Relaxed surfaces of CaZn15Si8O40 (P1)

Miller indices refer to the conventional cell with roughly a = 9.2 Å, b = 9.2 Å, c = 12.2 Å, alpha = 76.8°, beta = 103.2°, gamma = 66.9°. A slab's termination, or an adsorbate's site, needn't be the most stable one. Unless it was free, the lattice is the bulk crystal's, which may come from another functional.

A (021) slab (3 Ca, 120 O, 24 Si and 45 Zn atoms), relaxed in r2SCAN with the first 64 atoms held:
192
Lattice="9.2133 0 0 -0.2653 22.3904 0 0 0 26.2446" pbc="T T F"
O 7.831 2.415 11.808
O 3.139 7.75 11.764
O 7.803 9.184 11.804
O 3.141 14.78 11.838
O 3.064 19.201 11.81
O 7.687 20.281 11.787
O 3.188 3.558 11.855
Zn 6.774 7.525 11.933
Zn 2.119 9.369 11.864
O 7.67 13.529 11.871
Zn 6.625 18.664 11.922
Zn 2.007 20.83 11.92
Zn 2.165 1.905 11.975
Zn 6.774 4.042 11.957
Zn 6.667 15.2 11.955
O 3.365 10.857 12.088
Ca 2.203 12.792 12.093
O 3.109 0.187 12.309
O 7.658 5.786 12.319
O 7.541 16.947 12.291
O 8.923 0.165 12.57
O 4.2 17.016 12.643
O 4.396 5.714 12.701
O 8.949 11.399 12.689
Si 8.419 21.012 13.037
Si 8.573 1.689 13.055
Si 4.001 4.19 13.109
Si 3.976 7.243 13.057
Si 8.586 9.841 13.065
Si 8.464 12.911 13.148
Si 3.881 15.482 13.084
Si 3.854 18.546 13.069
O 5.379 8.045 13.217
O 0.81 2.386 13.329
O 5.438 3.464 13.29
O 0.802 9.096 13.269
O 5.327 14.772 13.328
O 5.299 19.253 13.259
O 0.67 20.351 13.282
O 0.635 13.679 13.412
O 3.583 11.217 13.476
O 5.062 0.179 13.613
O 0.422 5.769 13.604
O 0.315 16.983 13.551
O 8.076 16.982 13.638
O 3.613 0.138 13.669
O 8.182 5.776 13.672
O 5.013 11.369 13.659
Zn 1.122 4.047 14.309
Zn 1.104 7.48 14.318
Zn 5.716 9.631 14.275
Zn 5.605 13.135 14.321
Zn 0.99 15.309 14.344
Zn 1 18.699 14.252
Zn 5.558 20.879 14.27
O 7.667 1.699 14.384
Zn 5.734 1.883 14.356
O 3.078 7.356 14.407
O 7.683 9.751 14.407
O 2.972 15.404 14.434
O 2.963 18.625 14.421
O 7.524 20.924 14.391
O 3.102 4.133 14.456
O 7.541 12.898 14.481
Ca 4.715 1.805 7.423
O 5.874 3.51 7.617
O 6.001 7.979 7.599
O 1.4 8.978 7.575
O 1.418 13.668 7.579
O 5.874 14.588 7.647
O 5.772 19.058 7.581
O 1.294 20.211 7.591
O 1.597 2.478 7.665
O 6.049 0.004 7.864
Zn 5.034 20.663 8.03
Zn 0.548 3.927 8.104
O 1.306 5.691 8.076
Zn 0.547 7.446 8.092
Zn 5.131 9.513 8.06
O 5.806 11.304 8.094
Zn 5.017 13.052 8.149
Zn 0.453 15.125 8.108
O 1.146 16.922 8.131
Zn 0.404 18.69 8.088
O 2.561 0.162 8.335
O 2.43 11.305 8.292
O 7.168 5.72 8.36
O 7.021 16.878 8.365
Si 2.135 9.77 8.746
Si 6.733 4.193 8.752
Si 6.779 7.238 8.78
Si 2.053 12.82 8.771
Si 6.658 15.356 8.801
Si 6.608 18.396 8.764
Si 2.013 21 8.776
Si 2.183 1.658 8.917
O 8.178 3.435 8.989
O 8.037 19.16 9.03
O 8.226 7.94 9.098
O 3.592 9.102 9.101
O 8.119 14.679 9.114
O 3.486 20.361 9.113
O 3.507 13.455 9.234
O 7.877 0.119 9.342
O 6.441 0.161 9.27
O 3.641 2.253 9.299
O 3.268 5.664 9.392
O 7.729 11.32 9.444
O 3.106 16.933 9.438
O 1.857 5.668 9.476
O 6.315 11.263 9.5
O 1.688 16.921 9.521
Zn 3.969 7.417 10.021
Zn 8.529 9.607 10.027
Zn 8.371 20.807 10.022
Zn 8.486 1.849 10.064
Zn 4.023 3.935 10.098
O 1.259 9.717 10.143
O 1.125 12.807 10.111
Zn 8.433 13.052 10.117
Zn 3.844 15.192 10.077
Zn 3.814 18.688 10.063
O 1.225 1.656 10.233
O 5.942 4.203 10.196
O 5.91 7.31 10.175
O 5.796 15.328 10.201
O 5.756 18.469 10.172
O 1.119 20.943 10.155
O 0.378 8.048 16.044
O 5.004 9.123 16.028
O 0.197 19.001 15.996
O 4.861 20.435 16.034
O 4.987 2.371 16.123
O 0.424 3.568 16.053
O 4.882 13.657 16.069
O 0.264 14.801 16.097
Zn 8.387 20.618 16.114
Zn 3.956 4.026 16.214
Zn 3.916 7.519 16.18
Zn 8.536 9.678 16.168
Zn 8.459 13.145 16.208
Zn 3.816 15.286 16.208
Zn 3.811 18.79 16.192
Ca 8.56 1.643 16.436
O 0.36 22.139 16.54
O 0.188 11.42 16.624
O 4.695 17.035 16.642
O 4.813 5.788 16.65
O 5.976 11.416 16.813
O 1.464 5.828 16.87
O 6.284 0.25 16.981
O 1.466 16.966 16.958
Si 1.106 4.301 17.332
Si 1.093 7.347 17.347
Si 5.685 9.885 17.314
Si 5.623 12.926 17.342
Si 0.997 18.487 17.335
Si 1.021 15.456 17.402
Si 5.597 21.078 17.353
Si 5.651 1.712 17.479
O 2.56 8.043 17.535
O 7.175 9.243 17.536
O 7.085 13.628 17.548
O 2.4 19.316 17.469
O 7.039 20.324 17.521
O 2.575 3.599 17.581
O 2.47 14.716 17.563
O 6.996 2.539 17.834
O 5.158 5.834 18.041
O 0.516 11.374 18.023
O 5.057 17.001 18.028
O 0.352 22.383 17.957
O 6.517 16.981 18.148
O 6.615 5.89 18.171
Zn 7.558 7.556 18.242
Zn 2.951 9.731 18.244
O 1.968 11.375 18.172
Zn 7.486 15.322 18.248
Zn 2.842 1.894 18.273
Zn 7.557 4.234 18.326
Zn 2.904 13.044 18.263
Zn 7.462 18.642 18.252
Zn 2.834 20.978 18.261
O 1.998 0.167 18.384
O 0.17 4.168 18.616
O 0.15 7.435 18.625
O 4.759 9.775 18.603
O 4.707 12.979 18.642
O 0.058 18.612 18.614
O 4.648 20.928 18.617
O 4.607 1.572 18.664
O 0.071 15.379 18.677

A (20-1) slab (3 Ca, 120 O, 24 Si and 45 Zn atoms), relaxed in r2SCAN with the first 64 atoms held:
192
Lattice="9.2435 0 0 -0.1041 22.3917 0 0 0 26.2224" pbc="T T F"
O 5.802 20.927 11.75
O 1.228 7.226 11.83
O 5.763 9.734 11.781
O 1.17 15.274 11.85
O 1.194 18.497 11.817
O 5.865 1.683 11.874
O 1.242 4.005 11.861
Zn 3.201 7.369 11.934
O 5.787 12.901 11.857
Zn 7.767 20.701 11.901
Zn 7.831 1.775 11.984
Zn 3.212 3.886 11.981
Ca 7.992 9.817 12.009
Zn 7.716 13.237 11.983
Zn 3.143 15.137 11.969
Zn 3.157 18.602 11.958
O 8.532 0.042 12.621
O 0.736 0.103 12.552
O 3.897 5.638 12.625
O 5.346 5.661 12.578
O 5.274 16.847 12.616
O 0.545 11.416 12.721
O 3.824 16.869 12.65
O 3.463 9.009 12.947
O 8.008 14.87 12.944
O 8.071 19.062 12.908
O 3.456 20.286 12.895
O 3.511 2.241 12.997
O 8.127 3.419 12.982
O 8.142 7.84 12.993
O 3.448 13.535 13.018
Si 4.894 9.751 13.135
O 8.424 11.767 13.059
Si 4.937 20.92 13.12
Si 4.984 1.6 13.232
Si 0.346 4.09 13.21
Si 0.341 7.153 13.195
Si 4.892 12.819 13.211
Si 0.277 15.393 13.203
Si 0.306 18.446 13.173
O 4.57 11.277 13.63
O 4.794 0.045 13.73
O 0.074 5.622 13.678
O 0.099 16.926 13.712
O 1.252 0.082 13.908
O 5.852 5.688 13.942
O 1.275 11.284 13.967
O 5.761 16.865 13.986
Zn 2.138 1.785 14.333
Zn 6.791 3.99 14.309
Zn 6.758 7.422 14.292
Zn 2.132 9.53 14.273
Zn 6.739 18.552 14.279
O 5.728 20.172 14.299
Zn 2.111 20.783 14.255
O 1.124 7.885 14.422
O 5.719 9.075 14.369
Zn 2.1 13.034 14.355
O 0.98 14.611 14.44
Zn 6.69 15.161 14.361
O 1.028 19.193 14.416
O 5.723 2.365 14.459
O 1.092 3.403 14.473
O 5.684 13.501 14.455
Ca 1.505 20.505 7.248
O 8.776 9.72 7.53
O 8.684 20.717 7.546
O 8.838 1.685 7.642
O 4.209 7.214 7.631
O 3.996 18.5 7.614
O 4.177 4.006 7.666
O 8.727 12.853 7.685
O 4.14 15.16 7.667
O 2.416 0.11 7.987
Zn 6.011 7.303 8.03
Zn 1.317 9.51 7.995
Zn 1.297 12.885 8.044
Zn 5.82 18.469 8.047
Zn 1.403 1.705 8.06
Zn 5.982 3.951 8.058
O 6.935 5.622 8.125
O 2.239 11.216 8.106
Zn 5.94 15.08 8.1
O 3.85 0.163 8.159
O 8.39 5.586 8.24
O 3.693 11.249 8.21
O 6.787 16.802 8.176
O 8.255 16.866 8.266
O 6.266 20.185 8.644
O 6.416 2.262 8.736
O 1.775 7.821 8.651
O 6.394 9.033 8.662
O 1.703 14.6 8.71
O 1.655 18.949 8.739
O 1.773 3.409 8.758
Si 7.884 9.691 8.849
O 6.32 13.365 8.769
Si 7.761 20.86 8.823
Si 7.881 1.542 8.907
Si 3.241 4.101 8.95
Si 3.245 7.142 8.894
Si 3.188 15.256 8.938
Si 7.815 12.732 8.98
Si 3.128 18.319 8.956
O 7.523 0 9.304
O 2.89 5.633 9.42
O 2.898 16.778 9.45
O 7.582 11.186 9.513
O 4.154 0.07 9.573
O 8.747 5.576 9.63
O 4.057 11.198 9.599
O 8.646 16.837 9.64
Zn 0.424 7.289 10.033
Zn 5.005 9.487 10.018
Zn 4.932 20.724 10.009
Zn 5.041 1.774 10.093
Zn 0.39 3.843 10.095
O 8.652 8.918 10.059
Zn 4.918 12.911 10.102
Zn 0.35 15.135 10.064
Zn 0.295 18.611 10.066
O 8.583 2.219 10.233
O 3.965 3.397 10.244
O 3.932 7.881 10.19
O 8.509 13.52 10.242
O 3.858 14.523 10.243
O 3.898 19.063 10.198
O 8.424 20.165 10.155
O 3.028 9.75 16.015
O 7.663 18.329 16.002
O 2.875 21 15.976
O 3.005 1.677 16.102
O 7.633 4.141 16.093
O 7.65 7.295 16.05
Zn 4.973 9.58 16.127
O 3.011 12.92 16.102
O 7.583 15.241 16.127
Zn 0.348 18.583 16.132
Zn 4.931 2.006 16.199
Zn 0.331 3.914 16.207
Zn 0.349 7.407 16.164
Zn 4.95 13.132 16.24
Zn 0.272 15.092 16.192
Ca 5.098 20.767 16.465
O 7.089 11.336 16.714
O 5.093 18.441 16.719
O 1.058 5.67 16.825
O 2.473 5.667 16.781
O 5.677 11.338 16.77
O 0.996 16.832 16.821
O 2.398 16.758 16.845
O 7.021 0.197 16.856
O 5.23 3.691 17.106
O 5.314 7.915 17.083
O 0.709 9.082 17.081
O 5.676 0.489 17.189
O 0.697 2.29 17.221
O 0.695 13.503 17.214
O 5.268 14.817 17.222
Si 6.613 18.298 17.266
Si 6.783 7.276 17.449
Si 2.166 9.758 17.415
O 0.754 20.072 17.373
Si 2.162 20.946 17.424
Si 2.156 1.592 17.507
Si 6.731 4.233 17.472
Si 2.153 12.81 17.502
Si 6.786 15.351 17.566
O 1.833 0.041 17.93
O 6.487 5.764 17.947
O 1.798 11.272 17.882
Zn 3.698 18.5 18.003
Zn 8.358 20.7 18.023
O 7.795 0.106 18.135
Zn 3.793 7.444 18.116
Zn 8.432 9.56 18.096
O 7.605 11.281 18.124
O 6.738 16.902 18.083
O 6.85 19.645 18.131
Zn 8.366 1.922 18.221
Zn 3.713 3.931 18.229
O 2.98 5.707 18.192
Zn 8.395 13.013 18.192
Zn 3.716 15.107 18.277
O 2.838 16.819 18.297
O 3.26 20.25 18.381
O 7.515 8.075 18.613
O 2.928 8.986 18.578
O 2.937 2.344 18.679
O 7.415 3.405 18.65
O 2.931 13.517 18.699
O 7.466 14.487 18.714

A (111) slab (2 Ca, 80 O, 16 Si and 30 Zn atoms), relaxed in r2SCAN with the first 44 atoms held:
128
Lattice="10.1855 0 0 -0.1946 13.5573 0 0 0 27.7804" pbc="T T F"
Si 2.297 6.095 11.594
Si 7.385 6.14 11.57
O 3.914 6.191 11.638
O 9.007 6.226 11.625
Si 9.873 12.847 11.555
O 1.314 12.933 11.593
Si 4.807 12.926 11.612
O 6.427 12.991 11.643
O 4.79 3.348 12.869
O 2.15 10.118 12.879
O 7.21 10.148 12.896
Zn 4.911 5.308 13.091
O 6.78 5.924 13.062
O 1.676 5.978 13.09
Zn 2.319 12.09 13.078
Zn 7.396 12.109 13.115
O 9.276 12.681 13.062
O 4.163 12.797 13.093
Zn 9.966 5.555 13.2
O 9.481 3.667 13.329
O 5.649 2.741 13.869
O 0.337 2.847 13.916
O 2.992 9.472 13.868
O 8.042 9.461 13.865
Zn 10.133 0.05 14.627
O 1.6 12.985 14.649
Zn 5.071 0.088 14.672
O 4.224 6.194 14.681
Zn 7.394 6.845 14.66
Zn 2.372 6.859 14.684
O 6.76 13.047 14.704
O 4.806 2.041 14.82
O 9.308 6.447 14.763
O 2.136 8.813 14.843
O 7.171 8.801 14.825
O 9.891 1.992 14.902
O 6.456 5.931 16.133
Si 2.227 12.861 16.141
O 3.836 12.879 16.121
O 1.361 6.004 16.156
Si 4.836 5.984 16.171
Si 9.923 6.082 16.218
Si 7.386 12.8 16.184
O 9.006 12.843 16.168
O 2.16 0.231 7.573
O 0.098 7.26 7.606
O 6.597 3.876 8.248
O 1.892 4.034 8.275
O 4.199 10.688 8.316
O 9.214 10.671 8.289
Zn 0.131 4.469 8.423
O 9.914 6.444 8.543
Zn 5.038 4.811 8.571
O 4.446 6.502 8.588
Zn 2.453 11.136 8.567
Zn 7.582 11.523 8.581
O 6.975 13.215 8.562
O 2.026 13.087 8.653
O 9.011 3.68 9.476
Si 7.388 3.682 9.612
Si 2.429 3.644 9.741
O 1.292 10.198 9.716
Si 9.843 10.346 9.717
O 4.046 3.596 9.818
Si 4.83 10.44 9.774
O 6.452 10.354 9.754
Zn 7.561 0.481 10.175
Zn 4.862 7.295 10.213
O 1.763 2.288 10.333
Zn 2.518 0.579 10.439
Zn 10.004 7.331 10.389
O 9.209 9.03 10.435
O 6.991 2.348 10.488
O 4.217 9.115 10.516
O 6.924 4.888 10.65
O 9.385 11.535 10.745
O 4.265 11.66 10.744
O 1.762 4.769 10.793
O 9.417 0.593 10.866
O 4.385 0.706 10.901
O 1.676 7.418 10.87
O 6.722 7.467 10.917
Zn 5.113 2.511 11.054
Zn 2.375 9.227 11.104
Zn 7.37 9.278 11.096
Ca 9.947 2.679 11.306
Zn 4.862 2.881 16.607
Zn 7.5 9.646 16.606
Zn 10.006 2.879 16.681
Zn 2.324 9.702 16.666
O 9.285 4.682 16.757
O 6.832 11.412 16.786
O 4.199 4.666 16.857
O 1.65 11.518 16.867
O 1.845 0.567 16.991
O 4.318 7.263 17.017
O 6.911 0.364 17.194
O 6.732 2.958 17.227
O 1.666 3.116 17.211
O 9.39 7.224 17.248
O 9.362 9.805 17.191
Zn 7.443 4.715 17.272
O 4.164 9.836 17.288
Zn 9.948 11.648 17.526
Zn 2.327 4.908 17.564
Ca 4.91 11.842 17.845
Si 7.405 1.698 18.043
Si 2.245 1.811 17.987
O 9.02 1.853 18.034
Si 4.791 8.512 17.974
O 6.43 8.631 17.978
O 3.875 1.989 18.077
O 1.396 8.64 18.06
Si 9.958 8.557 18.065
O 7.106 5.787 19.03
Zn 10.173 0.622 19.124
Zn 7.629 7.706 19.125
O 9.465 12.457 19.132
O 1.985 5.719 19.194
Zn 2.53 7.433 19.163
O 1.581 1.534 19.41
O 4.19 8.237 19.434
Zn 4.991 1.421 19.475
O 6.797 1.6 19.528
O 9.275 8.413 19.514
O 6.008 5.457 19.646
O 4.1 13.164 19.66
O 4.875 12.236 20.194
